Relaxed structures: In0.125Ga0.875Sb/In0.3125Al0.25Ga0.4375As0.3125Sb0.6875 on AlAs0.25Sb0.75(110)

Each layer is strained to the substrate's lattice, and an alloy is one quasirandom cell.

Bulk In0.125Ga0.875Sb, strained in its (110) plane (14 Ga, 2 In and 16 Sb atoms), relaxed in r2SCAN+rVV10:
32
Lattice="8.5419 0 0 0 12.08 0 0 0 8.827" pbc="T T T"
In 8.531 0.007 1.121
Sb 6.407 4.511 1.102
Ga 4.29 6.074 1.12
Ga 8.523 6.079 1.12
Sb 2.218 10.475 1.103
Sb 6.326 10.453 1.11
Ga 4.286 12.066 1.123
Sb 2.135 4.592 1.199
Sb 4.274 1.492 3.311
Ga 2.159 3.057 3.331
Ga 6.387 3.058 3.327
Sb 4.287 7.536 3.322
Sb 8.528 7.561 3.31
Ga 2.152 9.051 3.326
Ga 6.393 9.057 3.325
Sb 0.002 1.577 3.401
Sb 2.145 4.619 5.43
Sb 6.389 4.539 5.517
Ga 4.288 6.083 5.502
Ga 8.52 6.083 5.501
Sb 6.405 10.532 5.502
Sb 2.138 10.553 5.516
Ga 4.284 12.071 5.501
Ga 8.53 12.068 5.494
Sb 8.456 1.496 7.627
Sb 4.352 1.411 7.727
In 2.156 3.07 7.714
Ga 6.381 3.054 7.706
Sb 0.001 7.534 7.724
Sb 4.27 7.509 7.712
Ga 2.151 9.049 7.706
Ga 6.391 9.045 7.703

Bulk In0.3125Al0.25Ga0.4375As0.3125Sb0.6875, strained in its (110) plane (4 Al, 5 As, 7 Ga, 5 In and 11 Sb atoms), relaxed in r2SCAN+rVV10:
32
Lattice="8.5419 0 0 0 12.08 0 0 0 8.6975" pbc="T T T"
As 6.308 4.555 1.102
In 8.416 6.183 1.101
Sb 2.216 10.417 1.105
Sb 6.339 10.403 1.102
Ga 4.292 11.994 1.1
In 8.537 12.049 1.12
Sb 2.214 4.635 1.187
Al 4.4 6.104 1.207
Al 6.348 3.137 3.147
Sb 4.318 1.421 3.264
Sb 8.51 1.667 3.274
Al 2.201 3.018 3.268
As 4.329 7.536 3.265
As 8.5 7.723 3.264
Al 2.186 8.875 3.263
Ga 6.361 8.999 3.346
Sb 2.22 4.636 5.325
Ga 4.307 6.16 5.323
Sb 6.318 4.526 5.433
In 8.505 6.229 5.428
Sb 2.209 10.437 5.426
As 6.33 10.397 5.409
Ga 4.399 11.929 5.426
In 8.417 11.987 5.409
Ga 6.429 9.058 7.511
Sb 4.385 1.363 7.612
Sb 8.419 1.606 7.609
In 2.209 3.068 7.593
Sb 4.297 7.498 7.6
As 8.504 7.706 7.609
Ga 2.095 8.972 7.616
Ga 6.317 3.149 7.717

A superlattice of the two layers (8 Al, 10 As, 42 Ga, 14 In and 54 Sb atoms), relaxed in r2SCAN:
128
Lattice="8.5419 0 0 0 12.08 0 0 0 35.049" pbc="T T T"
Ga 8.503 6.176 1.018
Sb 6.408 4.556 1.087
Ga 4.282 6.082 1.121
Sb 2.196 10.488 1.13
Sb 6.342 10.466 1.092
Ga 4.286 12.05 1.144
In 8.526 0.047 1.179
Sb 2.107 4.633 1.155
Sb 4.264 1.538 3.29
Ga 2.142 3.111 3.308
Ga 6.39 3.098 3.316
Sb 4.277 7.565 3.316
Sb 8.523 7.568 3.285
Ga 2.135 9.075 3.349
Ga 6.394 9.074 3.31
Sb -0.001 1.615 3.444
Sb 2.147 4.646 5.426
Ga 4.28 0.034 5.485
Ga 8.521 0.015 5.523
Sb 6.379 4.563 5.52
Ga 4.286 6.116 5.499
Ga 8.514 6.098 5.482
Sb 2.135 10.588 5.525
Sb 6.396 10.563 5.485
Sb 8.45 1.53 7.645
Sb 4.351 1.438 7.722
In 2.157 3.097 7.711
Ga 6.375 3.088 7.719
Sb 4.27 7.538 7.714
Sb 8.539 7.567 7.696
Ga 2.152 9.08 7.708
Ga 6.387 9.079 7.692
Ga 4.287 0.004 9.939
Sb 6.405 4.547 9.947
Ga 8.518 6.117 9.923
Sb 2.216 10.499 9.933
Sb 6.328 10.477 9.932
In 8.53 0.033 9.956
Sb 2.131 4.632 10.017
Ga 4.289 6.111 9.956
Sb 4.271 1.526 12.119
Ga 2.16 3.094 12.146
Sb 8.526 7.59 12.117
Sb 0.006 1.611 12.225
Ga 6.387 3.084 12.173
Sb 4.284 7.567 12.167
Ga 2.15 9.09 12.164
Ga 6.391 9.09 12.154
Ga 4.287 0.05 14.319
Ga 8.523 0.052 14.333
Sb 2.147 4.634 14.256
Ga 4.293 6.096 14.339
Ga 8.512 6.087 14.286
Sb 2.14 10.604 14.349
Sb 6.401 10.589 14.319
Sb 6.385 4.543 14.387
Sb 8.433 1.552 16.481
Sb 8.532 7.573 16.462
Ga 2.169 9.038 16.492
Ga 6.385 9.071 16.489
Sb 4.357 1.438 16.57
In 2.16 3.1 16.555
Sb 4.295 7.498 16.563
Ga 6.356 3.137 16.656
Sb 2.238 10.401 18.734
In 0.008 12.017 18.714
Ga 4.296 12.004 18.732
As 6.299 4.514 18.765
Sb 6.334 10.396 18.772
Sb 2.238 4.598 18.883
Al 4.404 6.094 18.869
In 8.425 6.088 18.856
Al 6.341 3.102 20.803
Sb 4.327 1.379 20.933
Sb 8.51 1.634 20.881
Al 2.214 2.967 20.942
As 4.336 7.516 20.924
As 8.506 7.71 20.943
Al 2.196 8.856 20.902
Ga 6.363 8.985 21.011
Sb 2.225 4.61 22.98
Ga 4.313 6.135 22.978
In 8.424 11.964 23.033
Sb 6.324 4.501 23.078
In 8.511 6.206 23.102
Sb 2.213 10.406 23.075
As 6.341 10.368 23.078
Ga 4.407 11.89 23.09
Sb 8.424 1.575 25.241
In 2.213 3.039 25.245
Ga 6.437 9.026 25.179
Sb 4.387 1.332 25.27
Sb 4.299 7.472 25.256
As 8.511 7.672 25.288
Ga 2.098 8.947 25.273
Ga 6.32 3.114 25.355
As 6.311 4.52 27.431
Sb 2.222 4.59 27.546
In 8.427 6.14 27.473
Sb 2.218 10.391 27.461
Sb 6.349 10.384 27.459
In 0.005 12.035 27.464
Ga 4.296 11.967 27.462
Al 4.402 6.067 27.551
Al 6.344 3.11 29.473
Sb 4.32 1.384 29.634
Sb 8.504 1.637 29.635
Al 2.201 2.983 29.634
As 4.331 7.508 29.597
As 8.502 7.685 29.636
Al 2.185 8.834 29.61
Ga 6.367 8.967 29.693
Sb 6.316 4.521 31.733
Sb 2.223 4.623 31.676
Ga 4.303 6.155 31.666
In 8.423 11.922 31.749
In 8.51 6.215 31.823
As 6.334 10.338 31.774
Sb 2.206 10.377 31.781
Ga 4.394 11.867 31.79
Sb 4.372 1.332 33.949
Sb 8.438 1.552 33.93
In 2.204 3.041 33.931
Ga 6.332 3.062 33.942
Sb 4.27 7.508 33.938
Ga 6.435 9.028 33.91
Ga 2.073 8.974 34.018
As 8.513 7.65 34.053
